Relaxed surfaces of Cu8NiP3 (P63)

Miller indices refer to the conventional cell with roughly a = 6.8 Å, c = 7.1 Å. A slab's termination, or an adsorbate's site, needn't be the most stable one. Unless it was free, the lattice is the bulk crystal's, which may come from another functional.

A (0001) slab (32 Cu, 4 Ni and 12 P atoms), relaxed in r2SCAN with the first 24 atoms held:
48
Lattice="6.7986 0 0 -3.3993 5.8877 0 0 0 27.4882" pbc="T T F"
Cu 4.929 0.025 10.681
Cu 0.956 1.606 10.681
Cu 4.312 4.257 10.681
Cu 0 3.925 11.493
Ni 3.399 1.963 11.582
P 2.273 0.046 11.923
P 5.623 1.946 11.923
P 2.302 3.897 11.923
Cu 0 0 12.491
Cu 4.212 0.055 13.197
Cu 1.341 2.213 13.197
Cu 4.645 3.62 13.197
Cu -0.913 1.631 14.292
Cu 2.443 4.281 14.292
Cu -1.53 5.863 14.292
Cu 3.399 1.963 15.104
Ni 0 3.925 15.193
P 1.097 1.991 15.533
P -2.223 3.942 15.533
P 1.126 5.842 15.533
Cu 0 0 16.102
Cu -1.246 2.268 16.807
Cu 2.058 3.675 16.807
Cu -0.812 5.833 16.807
Cu 2.168 0.148 7.424
Cu 5.586 1.804 7.424
Cu 2.443 3.936 7.424
Ni 0 3.925 7.778
P 1.079 2.025 8.046
P -2.185 3.941 8.046
P 1.107 5.81 8.046
Cu 3.399 1.963 8.736
Cu 0 0 8.754
Cu -1.073 2.539 9.7
Cu 1.737 3.69 9.7
Cu -0.665 5.547 9.7
Cu 4.999 0.086 17.781
Cu 0.974 1.515 17.781
Cu 4.224 4.287 17.781
Cu 0 3.925 18.482
Ni 3.399 1.963 19.213
P 2.25 0.052 19.312
P 5.629 1.922 19.312
P 2.319 3.913 19.312
Cu 0 0 19.727
Cu 1.032 2.211 20.058
Cu -2 3.889 20.058
Cu 0.969 5.676 20.058

A (0001) slab with H added as an adsorbate (32 Cu, 1 H, 4 Ni and 12 P atoms), relaxed in r2SCAN with the first 36 atoms held:
49
Lattice="6.7986 0 0 -3.3993 5.8877 0 0 0 27.4882" pbc="T T F"
Cu 2.168 0.148 6.174
Cu 5.586 1.804 6.174
Cu 2.443 3.936 6.174
Ni 0 3.925 6.528
P 1.079 2.025 6.796
P -2.185 3.941 6.796
P 1.107 5.81 6.796
Cu 0 0 7.504
Cu 3.399 1.963 7.486
Cu -1.073 2.539 8.45
Cu 1.737 3.69 8.45
Cu -0.665 5.547 8.45
Cu 4.929 0.025 9.431
Cu 0.956 1.606 9.431
Cu 4.312 4.257 9.431
Cu 0 3.925 10.243
Ni 3.399 1.963 10.332
P 2.273 0.046 10.673
P 5.623 1.946 10.673
P 2.302 3.897 10.673
Cu 0 0 11.241
Cu 4.212 0.055 11.947
Cu 1.341 2.213 11.947
Cu 4.645 3.62 11.947
Cu -0.913 1.631 13.042
Cu 2.443 4.281 13.042
Cu -1.53 5.863 13.042
Cu 3.399 1.963 13.854
Ni 0 3.925 13.943
P 1.097 1.991 14.283
P -2.223 3.942 14.283
P 1.126 5.842 14.283
Cu 0 0 14.852
Cu -1.246 2.268 15.557
Cu 2.058 3.675 15.557
Cu -0.812 5.833 15.557
Cu 4.975 0.128 16.584
Cu 1.007 1.487 16.555
Cu 4.221 4.312 16.664
Cu -0.026 3.959 16.977
P 5.397 2.185 17.932
P 2.167 4.119 17.966
Ni 3.197 2.176 18.245
Cu -0.049 0.127 18.489
Cu 0.569 5.666 18.735
Cu 0.755 2.441 18.79
Cu -1.593 4.293 18.905
P 2.021 0.617 19.514
H 2.037 0.834 20.919

A (0001) slab with H added as an adsorbate (32 Cu, 1 H, 4 Ni and 12 P atoms), relaxed in r2SCAN with the first 36 atoms held:
49
Lattice="6.7986 0 0 -3.3993 5.8877 0 0 0 27.4882" pbc="T T F"
Cu 1.032 2.211 6.181
Cu -2 3.889 6.181
Cu 0.969 5.676 6.181
Cu 0 0 6.512
P 2.25 0.052 6.926
P 5.629 1.922 6.926
P 2.319 3.913 6.926
Ni 3.399 1.963 7.025
Cu 0 3.925 7.757
Cu 4.999 0.086 8.457
Cu 0.974 1.515 8.457
Cu 4.224 4.287 8.457
Cu -1.246 2.268 9.431
Cu 2.058 3.675 9.431
Cu -0.812 5.833 9.431
Cu 0 0 10.136
P 1.097 1.991 10.705
P -2.223 3.942 10.705
P 1.126 5.842 10.705
Ni 0 3.925 11.045
Cu 3.399 1.963 11.134
Cu -0.913 1.631 11.947
Cu 2.443 4.281 11.947
Cu -1.53 5.863 11.947
Cu 4.212 0.055 13.042
Cu 1.341 2.213 13.042
Cu 4.645 3.62 13.042
Cu 0 0 13.747
P 2.273 0.046 14.316
P 5.623 1.946 14.316
P 2.302 3.897 14.316
Ni 3.399 1.963 14.656
Cu 0 3.925 14.745
Cu 4.929 0.025 15.557
Cu 0.956 1.606 15.557
Cu 4.312 4.257 15.557
Cu -1.025 2.608 16.58
Cu 1.877 3.741 16.619
Cu -0.679 5.398 16.597
Cu 3.417 1.825 17.316
Cu -0.001 0.038 17.384
P 1.156 1.984 18.067
P 1.189 5.719 18.097
Ni 0.064 3.856 18.562
Cu 2.041 0.017 18.849
Cu 5.489 1.801 18.843
Cu 2.745 3.883 18.868
P -1.951 3.845 19.667
H -1.823 3.854 21.085

A (0001) slab (32 Cu, 4 Ni and 12 P atoms), relaxed in r2SCAN with the first 36 atoms held:
48
Lattice="6.7986 0 0 -3.3993 5.8877 0 0 0 27.4882" pbc="T T F"
Cu 2.168 0.148 6.174
Cu 5.586 1.804 6.174
Cu 2.443 3.936 6.174
Ni 0 3.925 6.528
P 1.079 2.025 6.796
P -2.185 3.941 6.796
P 1.107 5.81 6.796
Cu 0 0 7.504
Cu 3.399 1.963 7.486
Cu -1.073 2.539 8.45
Cu 1.737 3.69 8.45
Cu -0.665 5.547 8.45
Cu 4.929 0.025 9.431
Cu 0.956 1.606 9.431
Cu 4.312 4.257 9.431
Cu 0 3.925 10.243
Ni 3.399 1.963 10.332
P 2.273 0.046 10.673
P 5.623 1.946 10.673
P 2.302 3.897 10.673
Cu 0 0 11.241
Cu 4.212 0.055 11.947
Cu 1.341 2.213 11.947
Cu 4.645 3.62 11.947
Cu -0.913 1.631 13.042
Cu 2.443 4.281 13.042
Cu -1.53 5.863 13.042
Cu 3.399 1.963 13.854
Ni 0 3.925 13.943
P 1.097 1.991 14.283
P -2.223 3.942 14.283
P 1.126 5.842 14.283
Cu 0 0 14.852
Cu -1.246 2.268 15.557
Cu 2.058 3.675 15.557
Cu -0.812 5.833 15.557
Cu 4.925 0.128 16.56
Cu 1.059 1.466 16.612
Cu 4.203 4.269 16.641
Cu -0.03 3.919 16.953
P 5.383 2.159 17.913
P 2.137 4.099 17.93
Ni 3.169 2.135 18.085
Cu 6.657 0.131 18.432
Cu 0.551 5.634 18.711
Cu 0.705 2.484 18.845
Cu -1.617 4.282 18.852
P 1.955 0.616 19.185
